Relaxed structures: amorphous C56H44 at 2.236 g/cm³

A learned potential made each cell by melting and quenching, and DFT then relaxed it at 0 K.

A cell of the glass, at a fixed density (C81H64), relaxed in r2SCAN+rVV10:
145
Lattice="9.1673 0 0 0 9.1673 0 0 0 9.1673" pbc="T T T"
C 4.134 6.866 0.08
H 8.873 6.428 0.196
C 7.511 7.965 0.161
H 8.406 0.849 0.289
H 8.651 4.99 0.328
C 5.362 0.703 0.428
C 8.977 1.753 0.422
H 1.835 3.785 0.367
C 6.384 7.048 0.436
C 8.896 7.472 0.456
C 7.94 2.846 0.557
C 5.851 4.502 0.564
C 2.889 6.796 0.733
C 5.153 7.589 0.715
H 7.29 8.878 0.688
C 5.467 2.015 0.822
C 8.268 4.262 1.005
H 4.888 4.673 0.997
C 2.409 4.368 1.083
C 2.083 1.683 1.209
C 2.047 5.8 1.174
H 2.675 7.742 1.223
C 5.188 8.864 1.399
C 0.796 1.569 1.518
C 6.875 4.391 1.614
H 0.864 3.649 1.8
C 0.378 7.613 1.839
H 1.166 8.37 1.799
C 7.161 2.886 1.938
C 3.215 3.698 1.931
H 4.568 6.079 1.899
H 7.637 0.455 1.957
H 4.014 1.676 1.952
C 0.934 6.201 2.023
H 6.741 6.351 2.027
C 6.036 2.063 2.104
C 3.093 2.177 2.15
C 9.115 4.028 2.218
C 6.479 5.422 2.594
H 7.596 7.627 2.662
C 0.062 1.504 2.776
C 8.334 2.847 2.818
C 0.185 5.353 2.791
C 4.965 5.587 2.761
H 3.466 7.844 2.844
C 5.212 9.004 2.755
C 8.221 0.39 2.868
C 8.563 8.052 2.927
C 4.066 4.327 2.994
H 1.401 3.286 3.131
C 5.874 1.132 3.268
H 4.7 3.493 3.309
C 4.325 8.01 3.488
C 2.763 1.871 3.599
H 2.505 0.813 3.654
H 1.891 6.925 3.673
C 7.299 1.011 3.931
C 4.796 6.571 3.923
H 5.224 1.58 4.035
C 1.637 2.781 4.036
C 7.074 5.55 3.952
C 8.591 5.859 3.96
C 3.227 4.755 4.14
H 3.632 2.004 4.245
C 8.122 2.421 4.205
H 5.933 3.758 4.226
C 8.997 7.312 4.185
C 0.398 1.9 4.276
H 6.62 7.636 4.305
C 1.331 7.446 4.44
H 1.622 8.488 4.388
H 3.908 8.498 4.367
C 6.198 6.671 4.559
C 3.69 5.882 4.688
C 2.111 3.989 4.81
C 6.658 4.317 4.805
H 1.258 4.65 4.816
H 8.942 5.299 4.831
H 8.471 7.652 5.061
H 5.368 8.785 5.239
C 7.303 0.379 5.255
C 7.63 3.283 5.276
C 0.487 0.982 5.429
H 2.457 1.486 5.826
H 8.478 3.714 5.79
H 1.025 5.95 5.8
C 1.668 6.805 5.756
C 6.036 0.102 5.929
C 8.445 0.396 5.937
H 4.931 4.671 5.942
H 7.126 2.665 6.02
C 5.975 4.891 6.008
C 3.088 6.291 5.98
C 6.204 6.362 6.018
C 1.622 0.87 6.112
H 5.585 1.099 6.06
H 3.494 3.132 6.083
C 2.615 3.767 6.199
H 7.241 6.482 6.328
H 3.974 0.366 6.47
H 0.582 4.643 6.54
C 3.91 7.418 6.482
C 3.385 8.644 6.541
H 1.901 3.191 6.78
H 5.156 3.086 6.939
H 6.362 4.452 6.904
C 2.97 5.053 6.914
C 1.294 7.606 6.947
C 5.279 7.119 6.963
H 0.226 7.653 6.983
C 2.017 8.937 7.006
H 8.251 5.052 7.327
C 6.005 8.503 7.304
C 8.331 0.19 7.379
H 7.801 7.355 7.369
C 0.098 4.718 7.491
H 2.147 5.321 7.553
H 7.961 1.129 7.714
H 5.054 1.232 7.654
H 0.114 0.113 7.838
H 7.41 3.487 7.758
H 1.622 7.056 7.83
C 7.416 8.263 7.825
C 4.703 3.41 7.873
H 0.122 3.74 7.949
C 4.09 4.817 7.893
H 3.842 2.789 7.983
H 6.921 1.864 8.075
H 0.606 5.437 8.118
C 5.177 0.312 8.203
H 6.994 5.547 8.209
C 4.884 6.084 8.177
H 4.203 9.023 8.239
H 2.038 2.31 8.295
C 2.123 0.171 8.496
C 7.044 2.831 8.526
H 0.318 1.918 8.646
H 3.56 4.709 8.838
C 2.481 1.552 8.945
H 3.542 1.673 8.918
C 6.172 5.748 8.879
H 0.405 7.867 8.902
C 5.688 3.198 9.007
H 2.811 8.65 8.953
H 1.193 9.123 8.987

A cell of the glass, at a fixed density (C82H64), relaxed in r2SCAN+rVV10:
146
Lattice="9.2025 0 0 0 9.2025 0 0 0 9.2025" pbc="T T T"
C 3.001 0.358 0.244
H 4.692 3.998 0.171
H 2.929 4.22 0.239
C 0.382 4.602 0.336
H 1.889 6.163 0.322
H 3.367 5.991 0.556
H 7.094 0.009 0.703
C 1.977 8.596 0.677
C 4.414 5.983 0.822
C 7.135 3.919 0.883
C 8.264 4.668 0.986
C 1.173 5.763 1.015
H 3.172 1.056 1.058
C 4.719 4.474 1.144
C 8.682 1.211 1.181
C 0.056 6.759 1.188
C 4.886 8.456 1.291
H 5.271 1.254 1.374
C 7.787 0.283 1.47
H 1.338 2.162 1.563
C 6.034 4.236 1.705
H 7.185 6.351 1.703
H 3.932 4.048 1.754
C 8.184 5.916 1.75
C 5.313 0.331 1.943
C 4.573 7.116 1.881
H 0.259 7.55 1.889
C 0.652 1.501 2.096
C 2.122 8.335 2.144
H 3.935 2.153 2.186
H 6.713 2.247 2.366
H 2.7 5.041 2.364
C 1.782 5.622 2.379
H 0.717 3.871 2.748
C 3.404 7.671 2.748
C 1.512 0.406 2.84
H 2.625 3.135 2.795
C 7.476 9.054 2.823
H 0.289 2.102 2.943
H 7.989 3.563 2.875
C 2.102 7.013 2.928
H 7.481 7.987 2.896
C 3.345 2.361 3.069
H 6.363 7.116 3.142
C 6.092 0.474 3.204
C 6.169 4.419 3.163
C 0.772 4.867 3.181
C 8.572 5.483 3.165
C 5.334 6.843 3.175
C 6.479 1.948 3.383
H 4.204 5.109 3.444
H 8.227 0.262 3.465
H 3.446 0.365 3.483
C 7.656 4.381 3.507
C 2.668 1.088 3.581
H 0.866 9.188 3.603
C 5.204 5.465 3.674
H 9.074 7.383 3.781
H 7.435 1.908 3.884
H 1.713 7.183 3.93
C 5.723 3.143 4.014
C 4.479 7.821 3.99
C 4.225 2.86 4.231
H 1.106 4.742 4.199
C 8.512 6.558 4.196
H 7.484 6.868 4.393
C 5.316 9.082 4.374
H 4.589 0.629 4.596
H 1.22 2.938 4.618
H 2.91 4.55 4.688
H 8.639 8.454 4.685
H 8.41 2.956 4.804
H 5.252 5.52 4.75
H 4.387 2.002 4.866
C 7.857 3.894 4.895
H 0.073 0.803 5.091
C 2.388 1.256 5.054
C 3.248 3.611 5.134
H 3.283 6.407 5.093
C 2.016 2.676 5.313
C 6.462 3.566 5.319
C 3.852 7.323 5.265
H 1.642 0.564 5.396
H 0.991 6.168 5.439
C 9.099 6.151 5.516
C 8.706 9.163 5.466
H 3.257 1.015 5.647
H 3.089 8.053 5.566
H 6.029 4.494 5.67
C 7.399 0.483 5.832
C 6.094 8.988 5.761
H 0.438 4.172 5.865
C 8.686 4.693 5.883
H 1.176 8.204 6.102
C 6.155 7.572 6.214
C 7.565 1.693 6.311
H 1.597 2.761 6.309
H 8.579 2.048 6.436
H 4.559 4.721 6.411
C 4.838 7.053 6.38
C 6.538 2.674 6.524
C 3.788 3.964 6.519
H 4.222 0.159 6.622
C 0.191 8.457 6.558
C 8.767 7.07 6.683
C 5.252 1.989 6.823
H 1.736 4.472 6.804
H 7.066 5.877 6.842
C 5.211 0.505 6.884
C 7.261 6.947 6.949
C 4.217 2.747 7.209
C 8.261 4.473 7.309
H 2.964 0.589 7.371
C 2.668 4.528 7.351
C 2.932 5.955 7.516
C 4.347 6.427 7.497
H 2.17 7.795 7.525
C 1.89 6.766 7.561
C 7.064 3.595 7.661
H 6.237 4.303 7.773
C 0.375 6.491 7.838
C 0.624 9.184 7.807
C 1.154 1.27 7.973
H 7.143 7.032 8.022
C 2.6 1.142 8.223
C 9.08 5.136 8.177
C 5.456 0.1 8.315
C 3.34 2.434 8.35
H 6.234 8.548 8.341
H 8.007 1.097 8.418
C 0.454 2.343 8.51
C 2.501 3.674 8.62
H 5.923 5.463 8.625
C 5.176 6.245 8.745
H 3.916 7.91 8.654
H 5.898 0.932 8.836
H 5.792 7.117 8.907
H 8.163 7.8 8.899
C 7.151 2.901 9.006
C 1.113 3.421 9.019
C 0.952 8.442 9.007
C 8.349 1.913 9.055
H 6.233 2.33 9.118
C 9.152 7.382 9.067
H 4.016 2.309 9.2
C 4.292 8.785 9.163

A cell of the glass, at a fixed density (C81H64), relaxed in r2SCAN+rVV10:
145
Lattice="9.1673 0 0 0 9.1673 0 0 0 9.1673" pbc="T T T"
C 3.474 0.575 0.024
H 8.564 0.276 0.222
C 1.978 4.784 0.158
C 3.599 6.58 0.239
C 1.059 7.227 0.182
H 0.683 1.449 0.303
C 8.753 6.889 0.284
H 4.479 0.516 0.388
C 6.789 1.198 0.387
H 2.866 4.264 0.488
H 8.559 5.847 0.489
H 4.999 2.821 0.567
H 7.169 3.227 0.592
C 0.795 3.898 0.599
H 9.028 4.441 0.585
C 7.74 2.314 0.669
C 2.152 6.183 0.717
H 2.773 2.402 0.751
C 1.187 8.679 0.847
C 5.967 6.807 0.907
H 3.196 8.008 0.888
H 8.381 7.416 1.148
C 2.698 9.021 1.085
C 4.654 6.706 1.18
H 5.556 8.872 1.248
C 6.307 0.462 1.399
H 6.016 4.261 1.552
H 1.482 2.311 1.829
H 3.724 3.901 1.828
C 0.762 3.112 1.915
H 5.772 2.593 2.015
C 8.441 2.404 2.054
H 7.406 5.726 2.068
C 2.116 6.186 2.223
C 6.759 6.588 2.172
H 0.073 5.581 2.271
C 0.429 9.052 2.3
C 6.105 3.554 2.384
H 7.409 7.425 2.436
C 2.86 0.354 2.453
H 2.033 7.238 2.453
C 4.413 6.731 2.634
C 6.916 0.511 2.66
C 8.356 0.96 2.745
H 8.031 4.39 2.677
H 4.543 1.684 2.844
C 7.559 3.426 2.816
H 0.121 8.118 2.765
C 3.742 4.269 2.853
C 0.958 5.504 2.9
C 3.357 5.75 2.948
H 4.052 7.72 2.93
C 1.591 0.458 2.97
C 1.208 3.985 3.136
C 5.741 6.458 3.296
C 3.891 1.044 3.433
C 5.131 3.994 3.444
C 2.668 3.652 3.693
C 6.353 0.185 3.868
C 1.533 1.417 3.903
H 7.603 3.275 3.887
H 1.952 7.786 3.897
H 0.543 3.731 3.95
H 3.108 5.891 3.99
H 5.967 7.252 3.989
C 2.748 2.139 4.2
H 5.054 3.19 4.18
C 5.66 5.196 4.154
C 0.62 6.26 4.167
C 4.98 0.152 4.269
C 8.348 1.095 4.312
H 8.004 8.103 4.349
H 6.676 4.965 4.45
H 7.621 1.866 4.533
C 1.207 7.38 4.549
H 8.258 4.922 4.65
C 0.465 1.662 4.716
H 3.291 7.272 4.811
C 7.53 8.976 4.798
C 8.76 5.777 5.081
H 2.598 0.543 5.188
C 2.729 4.178 5.169
H 1.921 4.883 5.24
H 8.027 6.562 5.217
H 0.479 9.124 5.25
C 4.972 5.499 5.438
C 4.784 8.519 5.388
H 5.486 1.949 5.608
C 2.292 2.777 5.648
H 7.358 3.656 5.626
C 3.499 7.92 5.649
C 1.056 8.334 5.678
C 0.788 2.484 5.75
C 3.832 4.951 5.933
C 2.442 8.907 5.863
H 0.676 4.384 6.025
H 4.326 3.034 6.223
H 6.837 6.062 6.18
H 1.949 6.268 6.25
H 6.799 1.455 6.257
C 5.819 6.377 6.259
C 5.798 7.926 6.277
C 7.173 8.611 6.317
H 4.127 1.272 6.449
C 4.812 2.106 6.442
C 0.185 5.282 6.382
H 3.549 7.293 6.512
H 2.744 2.432 6.557
C 8.811 2.497 6.705
C 7.687 3.495 6.657
H 2.607 0.156 6.84
C 7.166 0.809 7.033
H 5.807 4.228 7.08
C 1.327 5.965 7.091
C 0.438 8.199 7.066
C 8.559 1.276 7.176
C 8.308 4.732 7.231
C 8.162 7.842 7.184
C 3.473 5.321 7.313
H 1.406 0.961 7.353
H 1.872 3.908 7.405
H 7.557 5.457 7.413
C 6.425 3.458 7.532
C 0.506 0.44 7.642
C 5.406 6.892 7.577
C 5.484 2.302 7.754
C 2.136 4.875 7.81
H 2.321 7.684 7.763
C 1.317 7.287 7.857
C 4.083 6.315 8.053
H 5.543 0.186 8.2
C 6.225 1.029 8.189
H 2.46 2.223 8.225
H 8.698 4.45 8.19
C 7.807 7.275 8.348
H 3.473 9.162 8.268
H 4.282 3.846 8.542
H 6.676 3.883 8.495
H 6.637 5.641 8.656
C 6.458 6.736 8.67
C 4.488 2.805 8.781
C 3.207 2.037 8.994
H 8.403 2.386 8.997
H 0.718 3.174 8.954
C 0.436 0.455 9.135

A cell of the glass, at a fixed density (C82H64), relaxed in r2SCAN+rVV10:
146
Lattice="9.2025 0 0 0 9.2025 0 0 0 9.2025" pbc="T T T"
H 8.988 5.922 0.096
H 3.986 6.923 0.068
H 6.827 5.087 0.165
C 7.122 0.595 0.309
C 4.18 0.678 0.315
C 8.397 1.431 0.268
H 0.81 3.64 0.337
H 5.842 2.926 0.357
C 5.775 5.026 0.412
C 0.534 8.512 0.399
C 0.464 0.667 0.519
C 4.818 7.387 0.557
C 1.912 7.843 0.65
H 1.253 5.69 0.686
H 6.409 1.228 0.81
C 1.73 1.343 0.881
H 4.605 1.471 0.911
H 7.362 9.019 1.013
H 1.593 2.393 1.074
C 5.52 3.669 1.091
H 8.301 1.991 1.204
C 4.002 3.586 1.245
H 7.965 4.156 1.187
H 2.863 6.016 1.237
C 1.856 6.422 1.174
C 5.52 6.255 1.32
C 4.287 8.595 1.346
H 3.673 4.474 1.794
C 8.41 4.877 1.835
H 3.684 2.754 1.86
C 6.761 6.84 1.909
C 2.714 8.517 1.857
C 7.99 6.196 2.041
C 2.245 0.728 2.119
H 0.103 2.644 2.11
H 4.873 5.948 2.143
H 7.412 1.516 2.325
C 5.372 8.851 2.42
H 3.084 1.304 2.469
C 6.134 3.354 2.464
C 1.324 6.676 2.495
H 0.185 0.957 2.591
C 6.518 8.077 2.604
H 6.926 4.038 2.742
C 0.282 4.509 2.69
C 6.542 1.95 2.775
C 0.724 3.228 2.763
C 9.07 6.865 2.764
C 5.401 0.968 3.039
C 1.139 0.876 3.104
H 4.478 1.505 3.067
H 5.333 3.556 3.15
C 2.123 7.754 3.14
H 3.514 6.225 3.157
C 0.762 5.69 3.394
C 8.845 8.081 3.466
C 7.577 8.562 3.523
H 2.593 4.343 3.694
C 1.313 2.288 3.785
H 5.026 5.518 3.763
C 0.988 8.716 3.847
H 4.155 3.816 3.932
H 7.346 6.287 3.912
C 3.176 6.935 3.913
C 6.33 1.394 4.132
H 3.403 1.75 4.197
H 4.051 7.508 4.197
H 6.157 4.408 4.418
H 8.513 2.222 4.542
C 3.215 3.876 4.452
C 7.239 0.293 4.626
C 2.675 2.443 4.602
C 5.659 5.326 4.615
C 6.667 6.384 4.727
H 6.159 7.333 4.697
C 1.201 5.641 4.793
C 0.322 2.353 4.9
H 4.931 2.786 4.941
H 4.609 8.945 4.933
H 8.181 0.673 4.986
H 7.964 4.362 5.099
H 1.141 4.623 5.138
C 2.605 6.185 5.112
C 1.321 0.02 5.181
C 5.884 2.349 5.156
H 6.625 3.121 5.225
H 0.352 3.304 5.411
H 0.472 6.187 5.367
C 3.411 4.899 5.611
C 0.959 1.349 5.766
C 2.378 8.709 5.809
C 4.883 5.244 5.873
C 7.47 6.255 5.949
H 8.283 6.973 5.906
C 6.548 9.021 5.907
C 5.116 9.074 5.878
C 2.356 1.906 6.057
H 5.797 1.897 6.117
C 7.938 4.833 6.085
C 2.339 7.263 6.156
H 4.837 6.274 6.254
H 1.254 7.174 6.264
H 8.957 4.775 6.449
H 7.853 2.188 6.545
H 9.075 8.399 6.62
C 2.973 0.53 6.67
H 0.413 1.247 6.684
H 6.856 6.542 6.795
C 4.395 0.328 6.898
C 2.87 4.427 6.94
H 5.068 3.411 7.005
C 5.553 4.386 7.019
C 2.318 2.989 7.128
C 7.07 4.147 7.098
C 7.101 8.982 7.129
H 1.253 3.093 7.336
C 7.481 2.712 7.422
C 8.499 8.769 7.476
H 0.322 6.229 7.632
C 2.567 6.977 7.579
H 8.882 0.546 7.696
H 6.609 2.16 7.713
H 5.306 7.574 7.705
H 1.279 0.443 7.834
C 2.434 5.533 7.896
C 2.321 0.23 7.976
H 7.356 4.664 8.001
H 5.094 6.134 7.976
H 7.863 6.248 8.026
H 5.165 1.804 8.111
H 0.07 4.422 8.074
C 5.017 0.723 8.202
C 3.609 4.715 8.253
C 5.038 5.114 8.261
C 2.921 2.538 8.426
C 8.824 6.511 8.417
C 2.424 8.005 8.44
C 6.302 9.171 8.382
C 8.459 2.595 8.525
H 1.577 5.265 8.456
C 0.091 3.594 8.744
H 6.657 7.127 8.738
C 5.8 7.772 8.652
C 8.88 7.924 8.657
C 2.799 1.181 9.02
C 3.408 3.562 9.108

A cell of the glass, at a fixed density (C81H64), relaxed in r2SCAN+rVV10:
145
Lattice="9.1673 0 0 0 9.1673 0 0 0 9.1673" pbc="T T T"
H 4.61 0.935 0.032
H 3.849 7.895 0.021
C 0.132 0.711 0.216
H 4.358 3.083 0.158
C 8.931 3.716 0.164
C 1.663 5.737 0.204
C 9.143 8.341 0.176
C 3.012 8.586 0.153
H 8.494 4.686 0.283
H 2.523 6.369 0.297
C 3.597 0.821 0.406
C 6.422 3.135 0.353
H 5.159 8.495 0.383
H 2.031 2.708 0.519
H 8.159 8.13 0.546
H 1.047 0.929 0.794
C 8.149 1.542 0.806
C 5.122 5.544 0.814
H 4.126 5.956 0.844
H 6.761 8.64 0.78
H 8.269 6.068 0.94
C 6.189 6.685 0.857
H 7.268 0.938 0.983
C 5.854 8.156 1.118
H 1.334 5.447 1.191
C 0.9 7.897 1.292
C 2.311 8.128 1.385
C 1.757 2.887 1.55
C 0.318 3.343 1.566
C 7.477 6.34 1.623
C 6.307 3.515 1.674
C 3.598 1.318 1.822
H 4.207 2.222 1.782
H 2.409 3.726 1.843
H 4.198 3.945 1.807
H 4.158 7.132 1.897
C 5.152 4.46 1.975
C 8.478 2.322 2.132
C 2.189 1.684 2.234
H 0.257 4.242 2.161
H 7.327 5.44 2.225
C 3.185 7.218 2.317
H 2.514 5.213 2.5
C 8.08 7.361 2.504
C 0.252 7.639 2.452
C 5.545 8.768 2.488
H 6.246 0.444 2.578
C 7.269 3.142 2.653
C 4.181 0.284 2.76
C 2.989 8.553 2.781
H 8.569 0.407 2.97
C 2.798 6.048 3.139
H 5.735 6.777 3.087
C 8.984 1.372 3.245
H 0.059 5.358 3.216
C 1.401 1.14 3.355
H 4.927 2.747 3.359
C 5.087 4.932 3.432
C 5.95 7.72 3.573
C 7.435 7.718 3.742
C 0.973 7.76 3.731
C 1.923 8.902 3.742
H 0.651 3.339 3.848
H 3.28 2.694 3.935
H 2.223 4.03 3.945
C 4.028 5.702 3.911
C 7.126 3.584 4
H 7.374 5.752 3.999
C 4.484 0.901 4.114
C 4.29 2.367 4.132
C 1.654 6.444 4.054
H 7.767 8.665 4.139
H 1.649 1.766 4.222
C 0.609 5.373 4.155
H 5.55 0.767 4.287
C 6.1 4.52 4.342
C 1.236 4.051 4.392
H 0.257 7.885 4.523
C 8.543 1.746 4.646
C 7.691 6.544 4.677
H 2.34 8.932 4.751
H 3.999 0.363 4.909
H 4.625 2.81 5.048
C 7.893 2.866 5.048
C 5.47 7.467 5
H 2.019 6.537 5.07
C 4.269 6.534 5.144
C 8.876 5.861 5.212
H 0.349 0.011 5.383
H 2.7 1.385 5.522
H 3.392 4.087 5.505
H 3.414 7.113 5.472
H 6.946 0.054 5.594
H 5.272 8.354 5.579
C 8.905 0.819 5.731
C 6.033 5.113 5.727
C 6.589 6.625 5.685
H 5.564 1.46 5.824
H 1.242 2.535 5.764
C 1.365 3.599 5.826
C 4.768 5.623 6.196
H 1.369 7.993 6.248
C 7.655 0.287 6.38
C 2.77 3.855 6.364
H 6.615 4.546 6.442
H 0.295 1.299 6.52
C 8.169 3.188 6.53
C 9.015 5.478 6.501
C 2.776 1.359 6.6
H 5.299 3.37 6.569
C 0.255 4.065 6.788
H 2.238 5.869 6.814
C 5.502 1.362 6.898
C 7.309 7.079 6.904
H 1.765 1.334 6.97
C 3.4 0.113 7.097
C 3.369 2.663 7.104
C 7.957 8.228 7.07
C 4.727 0.126 7.221
C 6.92 1.218 7.347
C 4.884 2.704 7.309
C 2.766 5.039 7.288
C 1.322 8.013 7.329
C 7.671 2.461 7.556
C 4.214 5.565 7.553
C 8.38 6.281 7.557
H 5.27 8.468 7.673
H 4.077 6.603 7.892
C 9.141 7.749 7.919
C 2.446 8.484 7.91
H 1.121 2.707 8.091
H 2.975 2.736 8.101
C 0.793 3.742 8.197
H 6.167 5.126 8.172
H 6.881 0.712 8.311
H 0.35 1.068 8.378
H 8.087 5.696 8.412
C 2.023 4.607 8.52
C 5.178 4.891 8.568
C 5.193 3.359 8.682
H 0.876 6.299 8.921
H 2.997 1.497 8.991
C 7.797 2.727 9.026
H 6.485 6.771 8.976
H 2.752 4.043 9.082

A cell of the glass, at a fixed density (C82H64), relaxed in r2SCAN+rVV10:
146
Lattice="9.2025 0 0 0 9.2025 0 0 0 9.2025" pbc="T T T"
C 3.826 4.737 0.095
C 7.361 3.94 0.232
H 8.181 0.237 0.276
C 3.022 3.624 0.326
H 8.166 5.852 0.271
H 3.866 7.854 0.295
C 0.614 4.59 0.363
C 6.522 1.472 0.554
C 5.69 6.162 0.637
C 8.376 4.893 0.749
C 1.422 5.828 0.725
C 7.366 2.727 0.779
C 4.696 8.341 0.796
H 1.659 1.669 0.941
C 5.806 7.624 0.913
H 4.78 2.407 0.983
H 0.97 3.79 0.983
C 7.463 0.38 1.089
H 0.192 2.437 1.128
C 4.39 5.57 1.188
H 6.49 5.665 1.154
H 3.688 6.384 1.326
H 7.842 7.537 1.309
C 1.068 8.244 1.303
C 4.375 0.414 1.375
C 5.302 1.581 1.437
H 2.183 5.497 1.428
C 0.702 6.841 1.493
C 7.023 8.201 1.548
C 3.021 3.082 1.614
H 0.299 8.879 1.694
C 3.095 0.533 1.786
C 2.331 1.784 1.802
C 8.503 2.419 1.758
H 2.966 7.66 2.048
C 8.219 1.051 2.147
C 2.321 8.522 2.108
C 8.364 5.221 2.203
C 4.537 4.877 2.5
C 9.065 6.376 2.462
C 3.829 3.602 2.571
H 5.595 4.594 2.621
H 1.676 1.812 2.662
H 6.571 6.121 2.685
H 4.569 7.52 2.67
C 5.594 2.046 2.836
H 6.385 2.781 2.771
C 8.659 3.142 3.078
C 6.938 8.14 3.063
H 2.015 8.559 3.154
C 8.723 0.485 3.282
C 8.032 4.359 3.279
H 2.221 6.401 3.296
H 6.219 8.913 3.318
H 8.944 6.951 3.372
H 5.956 1.251 3.474
H 2.263 4.104 3.479
C 6.379 6.825 3.468
C 4.435 2.74 3.56
C 4.923 7.066 3.576
C 4.245 5.777 3.727
C 8.154 8.533 3.76
H 3.453 0.86 3.882
C 0.397 1.184 4.132
C 0.247 2.531 4.137
H 0.449 4.953 4.144
C 2.822 6.004 4.121
H 4.751 9.076 4.207
C 3.531 1.847 4.304
H 2.548 2.269 4.343
H 4.921 3.376 4.289
H 7.525 2.194 4.367
C 2.348 4.638 4.426
H 4.681 5.221 4.55
C 7.496 4.797 4.61
H 2.056 9.181 4.627
C 4.746 8.092 4.658
C 6.849 6.2 4.755
H 3.065 4.087 5.006
C 1.013 4.631 5
C 8.512 8.06 5.039
C 1.193 0.464 5.111
C 6.883 2.446 5.176
H 6.832 0.405 5.255
H 3.889 1.762 5.312
C 0.72 3.23 5.27
C 6.671 3.738 5.306
H 8.281 4.804 5.343
H 5.959 5.963 5.316
C 2.718 6.936 5.305
H 5.613 8.114 5.317
C 3.567 7.967 5.509
H 9.19 6.246 5.592
C 7.61 7.123 5.642
C 0.419 8.526 5.655
H 5.357 1.069 5.821
C 6.428 1.213 5.85
H 6.036 4.167 6.052
C 0.728 5.625 6.052
H 4.125 5.59 6.122
C 1.779 1.277 6.214
C 1.33 2.593 6.348
H 4.394 3.88 6.379
C 1.777 6.629 6.402
H 8.84 1.344 6.576
H 5.331 6.724 6.579
C 3.659 8.916 6.605
H 2.883 4.584 6.806
C 3.938 4.769 6.802
C 1.065 7.886 6.78
C 2.895 0.824 6.927
H 4.986 2.426 6.928
C 7.355 7.166 6.975
H 1.882 8.512 7.023
H 4.643 8.924 7.039
C 6.964 1.005 7.261
H 8.176 2.787 7.3
C 0.202 5.178 7.321
H 2.366 6.327 7.281
H 7.222 9.163 7.27
C 8.257 1.714 7.399
C 5.992 6.827 7.422
H 7.488 4.752 7.538
C 1.581 3.223 7.627
H 6.191 3.663 7.714
H 8.828 5.91 7.819
H 5.635 7.717 7.935
C 4.839 2.116 7.952
C 8.176 7.737 8.024
C 0.292 7.979 8.026
C 3.403 1.627 8.072
C 0.764 4.285 8.113
C 4.385 5.127 8.126
C 6.688 4.462 8.22
H 8.802 1.498 8.315
C 5.954 1.189 8.358
C 2.561 2.781 8.425
C 5.734 5.692 8.373
H 5.496 0.217 8.485
H 4.893 3.004 8.549
H 2.231 8.22 8.74
H 1.255 0.427 8.884
H 3.387 0.955 8.93
H 7.604 7.853 8.911
C 1.233 8.544 9.05
H 1.947 6.234 9.068
